Relaxed structures: LaCoNiGa5

The Ni and Co atoms of LaCoNiGa5 were arranged in different patterns on the sites that they share. All patterns used one cell of 16 atoms with 4 of these sites, and the atoms and the lattice relaxed.

LaCoNiGa5 (C2), relaxed in r2SCAN:
{"group": "C2", "cell": {"a": 7.955, "b": 9.756, "c": 4.016, "beta": 120.31}, "sites": [["Co", "2b", 0, 0.7298, 0.5], ["Ga", "2b", 0, 0.4991, 0.5], ["Ga", "4c", 0.1902, 0.6612, 0.1902], ["Ga", "4c", 0.1944, 0.3404, 0.1944], ["La", "2a", 0, 0.0008, 0], ["Ni", "2b", 0, 0.2669, 0.5]]}

LaCoNiGa5 (C2), relaxed in PBEsol:
{"group": "C2", "cell": {"a": 7.927, "b": 9.653, "c": 3.981, "beta": 120.11}, "sites": [["Co", "2b", 0, 0.7324, 0.5], ["Ga", "2b", 0, 0.4991, 0.5], ["Ga", "4c", 0.1907, 0.659, 0.1906], ["Ga", "4c", 0.1945, 0.3427, 0.1945], ["La", "2a", 0, 0.0006, 0], ["Ni", "2b", 0, 0.2645, 0.5]]}

LaCoNiGa5 (C2/m), relaxed in PBEsol:
{"group": "C2/m", "cell": {"a": 7.93, "b": 9.646, "c": 7.936, "beta": 119.74}, "sites": [["Co", "4h", 0, 0.2328, 0.5], ["Ga", "2b", 0, 0.5, 0], ["Ga", "2c", 0, 0, 0.5], ["Ga", "8j", 0.1539, 0.1584, 0.8442], ["Ga", "8j", 0.1542, 0.3418, 0.3486], ["La", "4i", 0.2498, 0.5, 0.7496], ["Ni", "4g", 0, 0.2643, 0]]}

LaCoNiGa5 (C2/c), relaxed in PBEsol:
{"group": "C2/c", "cell": {"a": 7.934, "b": 9.643, "c": 7.932, "beta": 119.74}, "sites": [["Co", "4e", 0, 0.0163, 0.25], ["Ga", "4e", 0, 0.2503, 0.25], ["Ga", "8f", 0.1505, 0.092, 0.5947], ["Ga", "8f", 0.157, 0.4082, 0.5975], ["La", "4c", 0.25, 0.25, 0], ["Ni", "4e", 0, 0.485, 0.25]]}
